Relaxed point defects in Ac2Ti3O9 (I4/mcm)

Each is one defect in a periodic cell, named by the atoms that it adds and removes. Nearby atoms may have rearranged, and its site needn't be the most stable one. Unless it was free, the lattice is the bulk crystal's, which may come from another functional.

Ac in place of one O atom (Ac17O71Ti24, charge +3), loosely relaxed in r2SCAN:
112
Lattice="0 10.8798 0 10.8798 0 0 2.72 2.72 -12.3995" pbc="T T T"
Ti 8.148 2.747 -12.398
Ti 5.431 5.45 -12.389
O 3.826 6.555 -12.386
O 6.54 7.056 -12.397
O 11.991 7.068 -12.359
Ti 2.717 8.178 -12.384
Ti 8.156 8.176 -12.393
O 4.334 9.279 -12.384
O 9.763 9.298 -12.351
O 7.033 9.786 -12.393
O 12.492 9.783 -12.348
O 2.727 2.716 -10.488
O 8.146 2.736 -10.481
O 5.434 5.419 -10.454
O 10.892 5.424 -10.449
O 2.734 8.181 -10.375
O 8.147 8.164 -10.449
O 5.406 10.929 -10.419
O 10.909 10.94 -10.374
Ac 10.894 2.737 -10.163
Ac 2.716 5.433 -10.195
Ac 8.159 5.447 -10.21
Ac 5.433 8.184 -10.183
Ac 10.889 8.184 -10.178
Ac 2.723 10.908 -10.16
Ac 8.158 10.901 -10.222
Ac 5.421 2.729 -10.145
O 9.528 6.826 -8.456
O 4.069 4.113 -8.36
O 6.792 4.081 -8.436
O 9.504 4.101 -8.439
O 12.23 4.089 -8.365
O 4.102 6.812 -8.44
O 6.809 6.801 -8.447
O 12.243 6.792 -8.434
O 6.799 9.523 -8.444
O 9.495 9.542 -8.44
O 6.822 12.249 -8.429
O 9.518 12.278 -8.432
O 4.041 9.594 -8.316
O 12.267 9.566 -8.335
O 12.304 12.244 -8.213
O 4.049 12.264 -8.216
Ti 2.721 8.063 -8.066
Ti 8.158 2.765 -7.978
Ti 5.47 5.445 -7.982
Ti 10.844 5.445 -7.999
Ti 8.155 8.126 -8.007
Ti 5.548 10.884 -8.003
Ti 10.77 10.887 -8.038
Ti 2.719 2.82 -7.889
O 8.158 2.767 -6.192
O 5.497 5.494 -6.197
O 10.811 5.496 -6.21
O 8.15 8.138 -6.211
O 2.717 8.232 -6.211
Ac 2.717 10.843 -6.192
O 5.386 10.841 -6.183
O 10.935 10.837 -6.204
Ti 2.711 2.828 -4.455
Ti 8.159 2.772 -4.398
Ti 5.473 5.454 -4.407
Ti 10.835 5.459 -4.427
Ti 2.716 8.055 -4.371
Ti 8.152 8.133 -4.422
Ti 10.768 10.882 -4.371
Ti 5.54 10.89 -4.343
O 4.021 1.344 -4.168
O 1.389 1.368 -4.187
O 4.046 9.544 -4.074
O 1.407 9.572 -4.082
O 6.797 1.393 -3.969
O 9.498 1.369 -3.973
O 1.361 4.114 -4.035
O 4.09 4.09 -4.037
O 6.809 4.108 -3.958
O 9.529 4.089 -3.962
O 1.335 6.807 -3.964
O 4.068 6.786 -3.961
O 6.788 6.828 -3.954
O 9.501 6.801 -3.953
O 6.825 9.531 -3.954
O 9.51 9.509 -3.97
Ac 5.419 2.743 -2.236
Ac 10.897 2.731 -2.246
Ac 2.714 5.43 -2.197
Ac 8.152 5.453 -2.186
Ac 5.427 8.175 -2.22
Ac 10.877 8.176 -2.226
Ac 2.716 10.906 -2.236
Ac 8.162 10.898 -2.182
O 2.707 2.714 -1.973
O 8.167 2.743 -1.956
O 2.709 8.167 -1.985
O 5.412 10.908 -2.036
O 10.91 10.902 -2.034
O 10.878 5.448 -1.918
O 5.429 5.456 -1.949
O 8.168 8.153 -1.916
Ti 0.009 0.021 -0.019
O 1.619 1.103 -0.018
O 7.051 1.115 -0.015
O 4.338 1.627 -0.039
O 9.782 1.618 -0.038
Ti 8.159 2.735 -0.009
O 6.553 3.843 -0.013
Ti 2.704 8.185 -0.013
Ti 8.165 8.186 -0.002
O 1.1 9.271 -0.034
O 6.55 9.291 -0.021
O 3.825 9.779 -0.026
O 9.273 9.789 -0.016

Ac in place of one O atom (Ac17O71Ti24, charge +5), loosely relaxed in r2SCAN:
112
Lattice="0 10.8798 0 10.8798 0 0 2.72 2.72 -12.3995" pbc="T T T"
O 4.305 3.854 -12.367
O 12.483 4.306 -12.351
Ti 10.872 5.463 -12.378
O 12.025 7.037 -12.368
Ti 8.162 8.181 -12.398
O 4.314 9.307 -12.353
O 7.014 9.773 -12.394
O 12.481 9.772 -12.355
Ti 5.434 10.897 -12.375
Ti 10.881 10.894 -12.393
O 3.835 12.033 -12.388
O 12.019 12.504 -12.367
Ti 5.444 5.456 -12.322
O 9.756 9.313 -12.334
O 8.143 2.746 -10.498
O 5.451 5.472 -10.478
O 8.13 8.147 -10.459
O 10.863 5.447 -10.445
O 2.738 8.159 -10.396
O 5.421 10.934 -10.401
O 10.91 10.936 -10.37
O 2.726 2.671 -10.296
Ac 5.501 2.718 -10.188
Ac 10.813 2.744 -10.22
Ac 2.704 5.511 -10.238
Ac 8.176 5.463 -10.183
Ac 5.446 8.198 -10.155
Ac 10.88 8.177 -10.165
Ac 2.724 10.829 -10.206
Ac 8.161 10.887 -10.217
O 4.081 4.125 -8.455
O 6.79 4.087 -8.451
O 9.493 9.535 -8.459
O 9.517 12.276 -8.452
Ti 2.723 2.792 -8.437
O 9.502 4.1 -8.442
O 12.22 4.09 -8.442
O 4.105 6.811 -8.442
O 6.807 6.797 -8.432
O 9.529 6.823 -8.438
O 12.246 6.788 -8.437
O 6.808 9.521 -8.442
O 12.267 9.554 -8.362
O 6.829 12.25 -8.437
O 4.047 9.587 -8.339
O 12.305 12.235 -8.211
O 4.058 12.266 -8.205
Ti 2.723 8.065 -8.061
Ti 10.765 10.888 -8.076
Ti 8.159 2.773 -7.979
Ti 10.848 5.445 -7.998
Ti 5.471 5.451 -7.967
Ti 8.16 8.127 -7.993
Ti 5.564 10.886 -8.012
O 8.158 2.766 -6.195
O 5.444 5.431 -6.184
O 10.866 5.432 -6.206
O 8.163 8.155 -6.205
O 2.714 8.269 -6.216
Ac 2.724 10.847 -6.218
O 5.389 10.846 -6.187
O 10.929 10.842 -6.232
Ti 8.157 2.772 -4.407
Ti 5.471 5.452 -4.39
Ti 10.845 5.451 -4.421
Ti 2.714 8.067 -4.387
Ti 8.159 8.131 -4.423
Ti 5.552 10.883 -4.352
Ti 10.76 10.882 -4.421
O 1.368 1.373 -4.183
O 4.004 1.352 -4.206
O 4.045 9.55 -4.058
O 1.388 9.582 -4.057
O 6.793 1.392 -3.96
O 9.496 1.361 -3.961
Ti 2.713 2.788 -3.967
O 1.354 4.119 -3.958
O 9.523 4.09 -3.955
O 1.338 6.817 -3.972
O 4.066 6.796 -3.958
O 6.791 6.827 -3.96
O 9.504 6.804 -3.963
O 6.822 9.532 -3.952
O 4.092 4.092 -3.945
O 6.812 4.105 -3.947
O 9.512 9.518 -3.949
Ac 5.499 2.745 -2.186
Ac 10.812 2.749 -2.21
Ac 2.716 5.513 -2.161
Ac 8.152 5.467 -2.201
Ac 5.434 8.174 -2.234
Ac 10.873 8.162 -2.248
Ac 2.731 10.831 -2.21
Ac 8.143 10.888 -2.201
O 2.701 2.655 -2.113
O 2.696 8.177 -1.96
O 5.4 10.91 -2.031
O 10.897 10.916 -1.962
O 8.181 2.734 -1.938
O 5.457 5.482 -1.944
O 10.871 5.479 -1.924
O 8.171 8.164 -1.905
O 4.291 1.611 -0.054
O 1.138 3.85 -0.061
O 3.833 4.31 -0.072
Ti 10.88 10.888 -0.087
Ti 5.433 0.018 -0.026
O 7.023 1.139 -0.034
O 6.564 3.858 -0.014
Ti 10.876 5.464 -0.013
O 6.569 9.314 -0.015
O 3.832 9.772 -0.023

Ac in place of one O atom (Ac17O71Ti24, charge +6, atomic moments summing to 0.9 μB), loosely relaxed in r2SCAN:
112
Lattice="0 10.8798 0 10.8798 0 0 2.72 2.72 -12.3995" pbc="T T T"
O 4.302 3.857 -12.368
O 12.481 4.304 -12.352
Ti 10.872 5.463 -12.379
O 12.029 7.034 -12.37
Ti 8.162 8.18 -12.398
O 4.311 9.311 -12.351
O 7.012 9.77 -12.394
O 12.478 9.769 -12.36
Ti 5.435 10.897 -12.377
Ti 10.88 10.894 -12.394
O 3.839 12.036 -12.39
O 12.022 12.501 -12.368
Ti 5.444 5.457 -12.321
O 9.753 9.315 -12.335
O 8.144 2.746 -10.498
O 5.45 5.473 -10.478
O 8.13 8.149 -10.459
O 10.865 5.447 -10.446
O 2.738 8.162 -10.395
O 5.422 10.935 -10.404
O 10.913 10.935 -10.369
O 2.728 2.673 -10.3
Ac 2.707 5.518 -10.251
Ac 5.507 2.722 -10.203
Ac 10.811 2.74 -10.231
Ac 8.172 5.464 -10.191
Ac 5.448 8.193 -10.166
Ac 10.881 8.181 -10.175
Ac 2.72 10.831 -10.225
Ac 8.167 10.888 -10.223
O 9.495 9.535 -8.451
Ti 2.723 2.796 -8.443
O 4.084 4.123 -8.448
O 6.791 4.088 -8.445
O 9.502 4.101 -8.439
O 12.22 4.09 -8.437
O 4.107 6.814 -8.432
O 6.807 6.798 -8.428
O 9.531 6.824 -8.436
O 12.246 6.791 -8.43
O 6.807 9.522 -8.435
O 6.828 12.253 -8.43
O 9.519 12.279 -8.443
O 4.046 9.594 -8.33
O 12.272 9.56 -8.349
O 12.312 12.234 -8.207
O 4.056 12.264 -8.203
Ti 2.722 8.062 -8.056
Ti 10.763 10.887 -8.072
Ti 8.16 2.775 -7.972
Ti 10.845 5.444 -7.995
Ti 5.475 5.45 -7.962
Ti 8.16 8.123 -7.99
Ti 5.567 10.886 -8.007
O 8.158 2.768 -6.192
O 5.45 5.43 -6.182
O 10.859 5.434 -6.207
O 8.162 8.148 -6.206
O 2.715 8.276 -6.215
O 5.382 10.849 -6.187
O 10.934 10.845 -6.232
Ac 2.722 10.85 -6.217
Ti 8.157 2.772 -4.409
Ti 5.474 5.449 -4.393
Ti 10.84 5.449 -4.426
Ti 2.715 8.062 -4.391
Ti 8.158 8.125 -4.428
Ti 5.552 10.88 -4.357
Ti 10.754 10.879 -4.426
O 3.998 1.346 -4.206
O 1.372 1.368 -4.189
O 1.388 9.587 -4.069
O 4.038 9.553 -4.069
O 6.79 1.391 -3.966
O 9.497 1.361 -3.969
Ti 2.713 2.79 -3.962
O 1.351 4.115 -3.965
O 6.81 4.104 -3.952
O 9.522 4.091 -3.959
O 1.335 6.818 -3.98
O 4.065 6.796 -3.967
O 6.79 6.826 -3.963
O 9.503 6.803 -3.966
O 6.818 9.53 -3.96
O 9.513 9.515 -3.957
O 4.093 4.088 -3.947
Ac 5.506 2.748 -2.172
Ac 10.802 2.749 -2.196
Ac 8.148 5.463 -2.193
Ac 5.431 8.169 -2.223
Ac 10.873 8.163 -2.234
Ac 2.729 10.826 -2.19
Ac 8.144 10.888 -2.193
O 2.698 2.655 -2.109
Ac 2.718 5.519 -2.148
O 2.694 8.176 -1.963
O 5.399 10.908 -2.032
O 10.897 10.917 -1.962
O 8.18 2.731 -1.938
O 5.456 5.482 -1.944
O 10.874 5.479 -1.924
O 8.17 8.164 -1.906
O 4.288 1.607 -0.056
O 1.14 3.854 -0.06
O 3.835 4.308 -0.072
Ti 10.88 10.889 -0.089
Ti 5.435 0.018 -0.024
O 7.021 1.14 -0.034
O 6.567 3.86 -0.011
Ti 10.875 5.464 -0.013
O 6.571 9.316 -0.016
O 3.837 9.768 -0.023

Ac in place of one Ti atom (Ac17O72Ti23, charge -1), loosely relaxed in r2SCAN:
112
Lattice="0 10.8798 0 10.8798 0 0 2.72 2.72 -12.3995" pbc="T T T"
O 12.472 4.347 -12.393
O 9.267 11.962 -12.353
O 6.549 12.48 -12.386
O 11.958 12.494 -12.378
Ti 13.579 13.592 -12.377
O 2.71 2.726 -10.483
O 8.155 2.741 -10.454
O 5.515 5.524 -10.514
O 10.796 5.543 -10.51
O 2.714 8.194 -10.482
O 8.149 8.201 -10.502
O 5.476 10.822 -10.501
O 10.84 10.801 -10.5
Ac 5.454 2.733 -10.188
Ac 10.829 2.726 -10.208
Ac 2.712 5.508 -10.22
Ac 8.149 5.465 -10.206
Ac 5.434 8.185 -10.184
Ac 10.866 8.196 -10.196
Ac 2.706 10.888 -10.167
Ac 8.146 10.899 -10.174
O 4.207 4.278 -8.615
O 12.037 4.269 -8.649
O 12.094 12.134 -8.563
O 6.822 6.834 -8.461
O 4.094 6.87 -8.454
O 9.491 6.863 -8.476
O 12.23 6.854 -8.454
O 4.205 12.16 -8.539
O 6.8 4.102 -8.448
O 9.458 4.129 -8.445
O 4.066 9.537 -8.429
O 6.79 9.518 -8.436
O 9.483 9.539 -8.439
O 12.215 9.516 -8.426
O 6.815 12.241 -8.436
O 9.493 12.257 -8.447
Ti 8.152 2.737 -8.012
Ti 5.478 5.501 -8.009
Ti 10.811 5.52 -8.032
Ti 2.715 8.181 -7.995
Ti 8.142 8.201 -7.997
Ti 5.442 10.888 -7.956
Ti 10.851 10.871 -7.975
Ac 2.667 2.852 -7.528
O 8.16 2.717 -6.21
O 5.356 5.377 -6.207
O 10.938 5.393 -6.226
O 2.717 8.163 -6.199
O 8.16 8.173 -6.206
O 5.399 10.945 -6.151
O 10.945 10.973 -6.172
O 3.032 1.887 -5.583
Ti 8.159 2.711 -4.416
Ti 5.43 5.416 -4.404
Ti 10.901 5.412 -4.427
Ti 2.721 8.163 -4.404
Ti 8.158 8.161 -4.41
Ti 10.886 10.885 -4.369
Ti 5.429 10.881 -4.348
Ti 2.754 2.61 -4.06
O 9.504 1.349 -3.969
O 6.799 1.371 -3.965
O 1.374 4.062 -4.021
O 6.83 4.093 -3.996
O 9.537 4.067 -3.99
O 1.354 6.796 -3.991
O 4.071 6.777 -3.99
O 6.796 6.806 -4.012
O 9.518 6.784 -3.999
O 1.364 9.509 -3.966
O 4.089 9.491 -3.968
O 6.813 9.527 -3.99
O 9.531 9.506 -3.991
O 4.123 4.049 -3.94
O 1.289 1.306 -3.747
O 4.165 1.249 -3.551
Ac 8.168 5.449 -2.271
Ac 5.454 8.139 -2.252
Ac 10.872 8.148 -2.259
Ac 5.513 2.746 -2.172
Ac 10.836 2.729 -2.194
Ac 2.722 5.452 -2.248
Ac 8.171 10.871 -2.236
Ac 2.692 10.792 -2.124
O 8.163 2.737 -1.975
O 2.686 2.76 -1.96
O 10.893 5.436 -1.986
O 5.462 5.453 -2.005
O 2.719 8.145 -1.981
O 8.157 8.171 -1.99
O 5.545 10.746 -1.909
O 10.816 10.825 -1.932
O 4.319 1.592 -0.06
O 3.839 4.347 -0.073
O 7.074 6.528 -0.076
O 4.352 7.064 -0.062
O 1.596 1.128 -0.004
O 7.041 1.125 -0.022
Ti 2.719 2.74 -0.008
Ti 8.155 2.746 -0.004
O 1.101 3.84 -0.01
O 6.537 3.845 -0.037
O 9.275 4.348 -0.032
Ti 5.443 5.462 -0.037
Ti 10.876 5.469 -0.03
O 1.631 6.532 -0.037
O 9.791 7.069 -0.048
Ti 2.719 8.14 -0.006
Ti 8.145 8.159 -0.013
O 1.118 9.267 -0.012
Ti 5.446 10.868 -0.022

Ti in place of one O atom (Ac16O71Ti25, charge +2), loosely relaxed in r2SCAN:
112
Lattice="0 10.8798 0 10.8798 0 0 2.72 2.72 -12.3995" pbc="T T T"
O 4.328 3.815 -12.354
O 9.777 3.823 -12.374
O 12.508 4.32 -12.359
Ti 5.443 5.441 -12.386
O 4.331 9.272 -12.387
O 7.039 9.768 -12.393
O 12.492 9.766 -12.36
Ti 5.441 10.884 -12.398
Ti 10.889 10.891 -12.387
O 3.818 11.995 -12.381
O 9.274 11.998 -12.38
O 12 12.5 -12.386
O 9.767 9.282 -12.344
O 8.137 2.729 -10.462
O 5.453 5.462 -10.5
O 2.742 8.121 -10.454
O 8.125 8.12 -10.48
O 10.896 5.446 -10.445
O 5.431 10.913 -10.434
O 10.922 10.933 -10.365
O 2.69 2.657 -10.318
Ac 5.466 2.717 -10.154
Ac 10.875 2.741 -10.175
Ac 8.172 5.437 -10.184
Ac 2.731 5.462 -10.166
Ac 10.896 8.148 -10.187
Ac 5.448 8.169 -10.183
Ac 2.734 10.866 -10.182
Ac 8.153 10.88 -10.19
O 9.532 6.81 -8.454
O 9.49 9.494 -8.473
O 4.12 4.126 -8.378
O 6.801 4.082 -8.442
O 9.519 4.087 -8.44
O 12.231 4.086 -8.383
O 4.115 6.815 -8.425
O 6.822 6.787 -8.449
O 12.263 6.796 -8.421
O 4.074 9.536 -8.445
O 6.799 9.5 -8.446
O 12.254 9.512 -8.446
O 6.815 12.227 -8.422
O 9.536 12.259 -8.435
O 4.076 12.234 -8.297
Ti 2.763 2.812 -8.119
Ti 10.828 10.841 -8.087
O 12.29 12.21 -8.085
Ti 8.161 2.737 -7.99
Ti 5.485 5.477 -7.954
Ti 10.863 5.465 -7.992
Ti 2.734 8.152 -7.999
Ti 8.153 8.151 -8
Ti 5.468 10.867 -7.991
O 8.167 2.735 -6.198
O 5.505 5.492 -6.174
O 10.834 5.478 -6.202
O 8.163 8.163 -6.208
O 2.716 8.272 -6.2
O 5.4 10.82 -6.197
O 10.95 10.817 -6.227
Ti 1.951 11.755 -6.204
Ti 8.156 2.73 -4.406
Ti 5.475 5.477 -4.381
Ti 10.851 5.466 -4.413
Ti 2.72 8.157 -4.401
Ti 8.148 8.153 -4.419
Ti 10.813 10.829 -4.39
Ti 5.46 10.866 -4.401
O 1.373 1.345 -4.341
Ti 2.749 2.806 -4.268
O 4.049 1.329 -4.102
O 9.521 1.342 -3.973
O 6.79 1.37 -3.975
O 1.359 4.108 -4.02
O 4.123 4.097 -4.016
O 6.823 4.093 -3.95
O 9.531 4.07 -3.961
O 1.348 6.825 -3.98
O 4.073 6.806 -3.967
O 9.501 6.793 -3.951
O 1.375 9.547 -3.957
O 4.084 9.518 -3.952
O 6.818 9.517 -3.955
O 6.806 6.822 -3.946
O 9.511 9.48 -3.939
Ac 5.456 2.728 -2.235
Ac 10.859 2.739 -2.243
Ac 8.165 5.438 -2.209
Ac 2.717 5.466 -2.233
Ac 10.88 8.149 -2.215
Ac 5.437 8.168 -2.214
Ac 2.741 10.862 -2.214
Ac 8.145 10.879 -2.216
O 2.65 2.624 -2.105
O 5.458 5.465 -1.968
O 10.886 5.455 -1.955
O 5.443 10.897 -1.97
O 10.911 10.923 -1.952
O 8.173 2.688 -1.945
O 8.16 8.149 -1.898
O 2.703 8.154 -1.945
O 4.319 1.614 -0.06
O 1.117 3.813 -0.06
O 3.825 4.306 -0.104
Ti 0.011 0.007 -0.02
Ti 5.44 0.005 -0.003
Ti 8.167 2.72 0
O 6.56 3.828 -0.023
O 9.28 4.322 -0.013
Ti 0.008 5.437 -0.003
Ti 5.446 5.441 -0.009
O 3.824 9.776 -0.02

Ti in place of one O atom (Ac16O71Ti25, charge +4), loosely relaxed in r2SCAN:
112
Lattice="0 10.8798 0 10.8798 0 0 2.72 2.72 -12.3995" pbc="T T T"
O 4.411 3.71 -12.378
O 9.876 3.823 -12.358
O 7.139 4.258 -12.377
Ti 10.938 5.377 -12.383
O 9.537 6.635 -12.391
O 9.857 9.253 -12.398
Ti 10.843 10.916 -12.392
O 9.263 11.94 -12.368
O 11.999 12.453 -12.375
Ti 2.742 13.467 -12.383
Ti 8.205 13.542 -12.391
O 12.613 4.234 -12.318
O 4.617 5.932 -11.004
O 2.747 8.192 -10.484
O 8.183 8.173 -10.475
O 5.44 10.841 -10.494
O 2.743 2.668 -10.385
O 8.202 2.689 -10.433
O 10.944 5.467 -10.412
O 10.893 10.868 -10.42
Ac 5.412 2.654 -10.17
Ac 8.281 5.474 -10.178
Ac 8.151 10.864 -10.151
Ac 10.918 2.712 -10.13
Ac 5.414 8.219 -10.095
Ac 10.884 8.181 -10.119
Ac 2.722 10.878 -10.12
Ac 2.569 5.482 -9.663
O 6.746 4.139 -8.65
O 6.783 6.758 -8.527
O 6.782 12.226 -8.465
O 4.128 4.097 -8.399
O 9.485 4.113 -8.449
O 9.497 6.815 -8.446
O 6.792 9.524 -8.376
O 9.507 9.504 -8.436
O 12.245 9.526 -8.435
O 4.079 9.554 -8.381
O 4.11 12.222 -8.429
O 12.261 12.218 -8.394
O 9.52 12.258 -8.424
O 4.104 6.827 -8.278
O 12.176 4.026 -8.233
O 12.179 6.88 -8.232
Ti 8.125 2.721 -8.14
Ti 2.731 2.646 -7.999
Ti 8.129 8.169 -8
Ti 10.86 10.872 -8.04
Ti 5.463 5.44 -7.877
Ti 10.775 5.457 -7.924
Ti 2.72 8.251 -7.885
Ti 5.443 10.887 -7.913
O 7.931 2.816 -6.358
O 10.921 10.791 -6.261
O 2.927 2.635 -6.225
O 10.735 5.557 -6.178
O 8.114 8.112 -6.219
O 5.515 5.359 -6.118
O 2.76 8.307 -6.128
O 5.375 10.953 -6.133
Ti 8.05 2.741 -4.606
Ti 2.752 2.72 -4.484
Ti 10.872 10.815 -4.503
Ti 10.871 5.54 -4.421
Ti 2.739 8.191 -4.354
Ti 8.132 8.167 -4.438
Ti 5.434 5.45 -4.326
Ti 5.429 10.897 -4.346
O 9.43 1.318 -4.225
O 9.416 4.131 -4.174
O 1.376 4.105 -4.117
O 1.381 1.366 -4.043
O 6.767 1.399 -3.988
O 6.795 4.073 -3.954
O 1.348 6.842 -4.012
O 4.088 6.805 -3.984
O 6.805 6.804 -3.963
O 9.496 6.829 -3.958
O 1.36 9.54 -3.964
O 6.799 9.549 -3.994
O 9.526 9.51 -4.023
O 4.083 9.55 -3.906
O 4.034 1.411 -3.753
O 4.067 4.036 -3.84
Ac 10.694 2.734 -2.763
Ac 2.698 5.487 -2.298
Ac 8.165 5.454 -2.277
Ac 10.86 8.194 -2.285
Ac 8.196 10.884 -2.288
Ac 5.587 2.738 -2.226
Ac 5.456 8.176 -2.241
Ac 2.672 10.847 -2.234
O 5.516 5.455 -1.976
O 10.895 5.464 -1.993
O 2.702 8.15 -1.977
O 8.229 2.689 -1.912
O 8.156 8.182 -1.94
O 5.535 10.877 -1.916
O 10.866 10.873 -1.939
O 1.906 3.133 -1.461
O 4.028 4.248 -0.057
Ti 0.605 2.643 -0.013
Ti 3.007 2.719 -0.015
O 9.958 3.937 -0.031
Ti 5.517 5.508 -0.014
Ti 0.004 5.637 -0.015
O 1.729 6.357 -0.026
O 4.393 7.048 -0.038
O 9.783 7.049 -0.021
Ti 2.762 8.145 -0.019
O 1.108 9.147 -0.007
O 3.853 9.734 -0.021

Ti in place of one O atom (Ac16O71Ti25, charge +6), loosely relaxed in r2SCAN:
112
Lattice="0 10.8798 0 10.8798 0 0 2.72 2.72 -12.3995" pbc="T T T"
O 9.737 3.886 -12.358
Ti 10.879 5.469 -12.368
O 9.322 6.606 -12.391
Ti 2.727 8.183 -12.391
O 4.308 9.303 -12.381
O 12.046 12.479 -12.373
O 4.287 3.849 -12.307
O 12.476 4.29 -12.315
Ti 5.426 5.455 -12.31
O 9.746 9.335 -12.273
O 12.469 9.754 -12.333
O 9.339 12.041 -12.302
O 8.121 2.738 -10.456
O 5.457 5.49 -10.474
O 8.066 8.128 -10.492
O 5.468 10.898 -10.489
O 10.92 5.474 -10.414
O 2.728 8.13 -10.421
Ac 10.804 2.781 -10.252
O 2.63 2.621 -10.209
Ac 5.504 2.707 -10.188
Ac 2.704 5.514 -10.158
Ac 8.166 5.46 -10.177
Ac 10.893 8.131 -10.181
Ac 2.765 10.837 -10.201
Ac 8.092 10.88 -10.245
O 10.996 10.986 -10.209
Ac 5.426 8.19 -10.144
O 9.494 4.112 -8.463
O 9.518 6.831 -8.457
O 9.461 9.524 -8.505
Ti 2.766 2.784 -8.352
O 12.208 3.994 -8.356
O 4.068 4.11 -8.415
O 6.769 4.09 -8.439
O 6.796 6.785 -8.419
O 6.788 9.511 -8.428
O 12.273 9.519 -8.384
O 4.069 9.561 -8.425
O 6.864 12.226 -8.417
O 4.182 12.275 -8.42
O 9.582 12.295 -8.395
O 4.094 6.829 -8.347
O 12.273 6.796 -8.343
Ti 10.682 10.844 -8.247
Ti 8.121 2.786 -7.986
Ti 10.828 5.461 -7.986
Ti 8.09 8.128 -7.998
Ti 2.72 8.187 -7.961
Ti 5.478 10.913 -7.955
Ti 5.454 5.475 -7.938
O 12.567 12.008 -7.803
Ti 1.942 10.833 -6.369
O 10.982 10.566 -6.267
O 8.156 2.798 -6.199
O 5.465 5.423 -6.163
O 10.773 5.454 -6.201
O 8.14 8.153 -6.214
O 2.622 8.844 -6.167
O 5.293 10.918 -6.165
O 1.918 1.188 -5.025
Ti 8.157 2.779 -4.421
Ti 5.468 5.46 -4.377
Ti 10.833 5.473 -4.424
Ti 8.08 8.113 -4.441
Ti 2.741 8.209 -4.353
Ti 10.686 10.746 -4.401
Ti 5.484 10.919 -4.369
Ti 2.772 2.765 -4.089
O 1.344 4.005 -4.062
O 6.888 1.361 -3.978
O 9.676 1.373 -4.01
O 4.076 4.076 -3.974
O 6.811 4.093 -3.957
O 1.345 6.846 -4.046
O 4.048 6.835 -4.048
O 6.782 6.812 -3.963
O 6.82 9.512 -3.954
O 4.199 1.378 -3.863
O 9.513 4.101 -3.927
O 9.489 6.814 -3.942
O 4.074 9.547 -3.916
O 9.477 9.503 -3.947
O 1.332 9.648 -3.935
O 2.524 2.565 -2.229
Ac 5.513 2.741 -2.175
Ac 2.704 5.507 -2.234
Ac 8.15 5.454 -2.199
Ac 10.881 8.13 -2.219
Ac 5.432 8.175 -2.215
Ac 2.788 10.848 -2.152
Ac 8.129 10.907 -2.192
Ac 10.789 2.815 -2.143
O 5.469 5.483 -1.988
O 2.676 8.154 -2.022
O 10.923 10.977 -1.98
O 8.177 2.69 -1.925
O 10.912 5.482 -1.947
O 8.149 8.159 -1.875
O 5.525 10.861 -1.934
O 3.848 4.257 -0.177
O 4.256 1.573 -0.092
O 4.292 7.027 -0.058
O 3.872 9.732 -0.055
Ti 10.881 10.899 -0.105
Ti 5.44 0.016 -0.005
O 1.143 3.847 -0.039
O 9.325 4.301 -0.024
Ti 5.422 5.453 -0.014
Ti 2.71 8.16 -0.01
Ti 8.162 8.173 -0.02
O 1.135 9.323 -0.001
